Relaxed surfaces of RbLiMoO4 (P63)

Miller indices refer to the conventional cell with roughly a = 5.6 Å, c = 9.7 Å. A slab's termination, or an adsorbate's site, needn't be the most stable one. Unless it was free, the lattice is the bulk crystal's, which may come from another functional.

A (10-10) slab (6 Li, 6 Mo, 24 O and 6 Rb atoms), relaxed in r2SCAN:
42
Lattice="5.5127 0 0 0 9.5466 0 0 0 30.2224" pbc="T T F"
O 3.262 3.027 8.193
Rb 0.184 4.302 8.22
O 3.127 0.327 9.366
O 4.761 6.989 9.476
Mo 2.844 2.053 9.6
Li 3.18 8.049 9.579
O 1.128 2.333 9.926
O 1.834 7.386 10.744
O 3.767 2.589 11.023
Mo 0.193 6.756 10.953
O 0.296 5.008 11.215
Li 0.087 3.053 11.33
O 4.901 7.517 12.331
Rb 2.756 9.536 12.667
Rb 2.872 4.642 12.751
O 0.775 2.683 13.081
Li 0.046 7.844 14.147
O 1.89 7.22 14.249
O 0.084 0.209 14.353
Mo 0.011 1.969 14.5
O 3.825 2.45 14.605
O 4.444 7.224 15.617
Mo 2.746 6.742 15.722
O 2.672 4.982 15.869
O 0.866 2.447 15.974
Li 2.711 3.071 16.076
O 1.981 7.456 17.141
Rb 5.397 9.415 17.472
Rb 0.001 4.763 17.555
O 3.368 2.744 17.892
Li 2.67 7.826 18.893
O 2.46 0.234 19.008
O 4.502 7.363 19.199
Mo 2.563 1.982 19.27
O 0.923 2.612 19.478
O 1.628 7.106 20.297
Li 5.089 3.276 20.644
Mo 5.425 6.826 20.623
O 3.508 2.215 20.747
O 5.142 5.1 20.856
O 5.007 7.8 22.029
Rb 2.572 9.076 22.003

A (10-10) slab (6 Li, 6 Mo, 24 O and 6 Rb atoms), relaxed in r2SCAN:
42
Lattice="5.5127 0 0 0 9.5466 0 0 0 31.4543" pbc="T T F"
O 4.327 7.996 8.782
O 4.516 5.041 9.2
Li 5.266 3.433 9.258
Mo 5.004 6.703 9.717
O 1.238 6.835 9.76
O 0.485 2.472 10.636
Rb 2.53 9.094 10.761
Rb 2.379 4.803 11.257
O 4.403 6.91 11.391
Mo 5.376 1.98 12.239
O 5.471 0.227 12.394
O 3.689 2.474 12.368
Li 5.358 7.838 12.748
O 1.709 7.42 13.082
O 0.825 2.755 13.5
Li 2.704 3.043 13.954
O 2.795 4.988 14.183
Mo 2.708 6.752 14.369
O 4.344 7.418 14.364
O 3.563 2.319 15.525
Rb 5.451 4.657 15.618
Rb 0.062 9.43 15.837
O 1.95 7.092 15.93
Mo 2.805 1.979 17.085
O 1.168 2.645 17.09
O 2.717 0.215 17.271
Li 2.809 7.817 17.501
O 4.687 7.528 17.955
O 3.803 2.647 18.373
Li 0.155 3.065 18.706
O 0.042 5 19.06
O 1.823 7.248 19.086
Mo 0.136 6.753 19.216
O 1.11 2.137 20.063
Rb 3.133 0.03 20.197
Rb 2.983 4.321 20.694
O 5.028 7.245 20.819
Mo 0.509 1.929 21.737
O 4.274 2.062 21.694
Li 0.247 8.207 22.196
O 0.997 0.267 22.254
O 1.186 3.222 22.672

A (11-20) slab (8 Li, 8 Mo, 32 O and 8 Rb atoms), relaxed in r2SCAN with the first 26 atoms held:
56
Lattice="9.5466 0 0 0 9.5483 0 0 0 27.5183" pbc="T T F"
O 7.329 6.545 11.477
O 7.329 9.446 11.611
O 0.229 1.591 12.381
Mo 1.996 1.591 12.381
Li 7.858 1.591 12.381
Rb 4.703 4.774 12.381
Rb 9.476 4.774 12.381
Li 3.085 7.957 12.381
O 5.002 7.957 12.381
Mo 6.77 7.957 12.381
O 2.556 0.103 13.151
O 2.556 3.003 13.285
O 2.556 6.443 13.463
O 7.329 7.88 14.056
O 7.329 1.771 14.233
O 7.329 4.672 14.367
Rb 4.703 0 15.137
Rb 9.476 0 15.137
Li 3.085 3.183 15.137
O 5.002 3.183 15.137
Mo 6.77 3.183 15.137
O 0.229 6.366 15.137
Mo 1.996 6.366 15.137
Li 7.858 6.366 15.137
O 2.556 4.877 15.908
O 2.556 7.777 16.042
O 2.607 6.659 8.033
O 7.168 1.638 8.924
O 7.355 4.551 8.934
O 0.137 6.824 9.516
Mo 1.903 6.556 9.596
Rb 4.667 0.065 9.671
Rb 9.453 0.167 9.672
Mo 6.692 3.126 9.722
Li 8.004 6.091 9.703
O 4.912 3.182 9.802
Li 3.079 3.371 9.891
O 2.257 4.972 10.364
O 2.565 7.902 10.562
O 2.512 1.698 10.683
O 7.286 3.107 11.397
O 2.513 1.667 16.121
O 7.285 3.076 16.835
O 7.338 6.42 16.956
O 7.03 9.35 17.154
Li 7.852 1.403 17.627
O 0.139 1.592 17.717
Mo 1.919 1.648 17.797
Rb 4.68 4.607 17.846
Rb 9.44 4.709 17.848
Li 3.231 8.231 17.815
Mo 6.677 7.766 17.923
O 4.91 7.499 18.002
O 2.582 0.223 18.584
O 2.395 3.136 18.594
O 7.38 7.664 19.486

A (21-30) slab (12 Li, 12 Mo, 48 O and 12 Rb atoms), relaxed in r2SCAN with the first 32 atoms held:
84
Lattice="9.5466 0 0 0 14.5853 0 0 0 27.8331" pbc="T T F"
O 2.556 8.81 11.986
Rb 4.703 13.543 12.112
Rb 9.476 13.543 12.112
O 7.329 3.691 12.238
O 7.329 6.9 12.539
Li 3.085 2.084 12.714
O 5.002 2.084 12.714
Mo 6.77 2.084 12.714
O 2.556 11.633 12.665
O 0.229 5.209 13.315
Mo 1.996 5.209 13.315
Li 7.858 5.209 13.315
O 7.329 10.245 13.363
O 2.556 0.392 13.49
O 2.556 3.601 13.79
Rb 4.703 8.334 13.917
Rb 9.476 8.334 13.917
O 7.329 13.067 14.043
O 7.329 1.691 14.343
O 2.556 6.424 14.47
Li 3.085 11.46 14.518
O 5.002 11.46 14.518
Mo 6.77 11.46 14.518
O 0.229 0 15.12
Mo 1.996 0 15.12
Li 7.858 0 15.12
O 7.329 5.035 15.168
O 2.556 9.769 15.294
O 2.556 12.978 15.595
Rb 4.703 3.125 15.721
Rb 9.476 3.125 15.721
O 7.329 7.858 15.847
O 7.018 11.491 7.756
O 2.644 1.587 8.192
Rb 9.152 10.06 8.596
O 7.085 14.197 8.704
Mo 6.611 12.544 9.08
Li 3.052 12.527 9.415
O 4.881 12.489 9.49
O 0.155 1.474 9.646
Li 7.988 0.803 9.718
Mo 1.919 1.187 9.697
O 7.452 5.964 9.824
O 2.209 10.851 9.876
O 2.245 14.074 10.153
Rb 4.691 4.126 10.349
Rb 9.526 4.203 10.443
O 7.419 8.808 10.401
O 7.557 11.999 10.505
O 5.036 7.12 10.843
O 2.559 2.334 10.914
Mo 6.816 7.213 10.872
Li 3.249 7.292 11.173
O 7.342 0.893 11.54
Li 7.803 10.38 11.485
Mo 1.916 10.413 11.561
O 2.54 5.607 11.666
O 0.171 10.348 11.76
O 4.944 6.321 16.073
O 7.313 11.062 16.167
O 2.568 1.19 16.294
Li 3.029 6.289 16.348
Mo 6.689 6.256 16.272
Li 8.022 9.377 16.66
O 7.333 14.335 16.92
O 0.263 9.549 16.991
Mo 2.043 9.456 16.961
O 2.784 4.669 17.328
O 2.646 7.861 17.433
Rb 4.753 12.465 17.39
Rb 9.465 12.542 17.484
O 7.019 2.595 17.681
O 6.983 5.818 17.957
O 2.679 10.705 18.009
Mo 6.692 0.896 18.136
Li 3.214 1.28 18.115
O 4.928 0.609 18.187
O 0.107 4.18 18.344
Li 7.826 4.142 18.418
Mo 1.838 4.125 18.753
O 2.312 2.472 19.129
Rb 4.378 6.609 19.237
O 7.417 0.496 19.641
O 2.245 5.177 20.077

A (0001) slab (4 Li, 4 Mo, 16 O and 4 Rb atoms), relaxed in r2SCAN with the first 14 atoms held:
28
Lattice="5.5127 0 0 -2.7564 4.7741 0 0 0 33.3749" pbc="T T F"
Rb 0 0 12.723
O 0 3.183 13.023
Mo 0 3.183 14.79
O 0.904 1.771 15.35
O -1.675 3.106 15.35
O 0.77 4.672 15.35
Li 2.756 1.591 15.878
Rb 0 0 17.497
O 2.756 1.591 17.796
Mo 2.756 1.591 19.564
O 1.986 0.103 20.123
O 4.431 1.669 20.123
O 1.852 3.003 20.123
Li 0 3.183 20.652
O 2.756 1.591 8.163
Rb 0 0 8.31
Mo 2.756 1.591 9.931
O 1.978 0.092 10.461
O 4.444 1.667 10.461
O 1.847 3.015 10.461
Li 0 3.183 11.158
Rb 0 0 22.502
O 0 3.183 22.525
Mo 0 3.183 24.307
O 0.951 1.796 24.828
O -1.677 3.052 24.828
O 0.725 4.7 24.828
Li 2.756 1.591 25.261
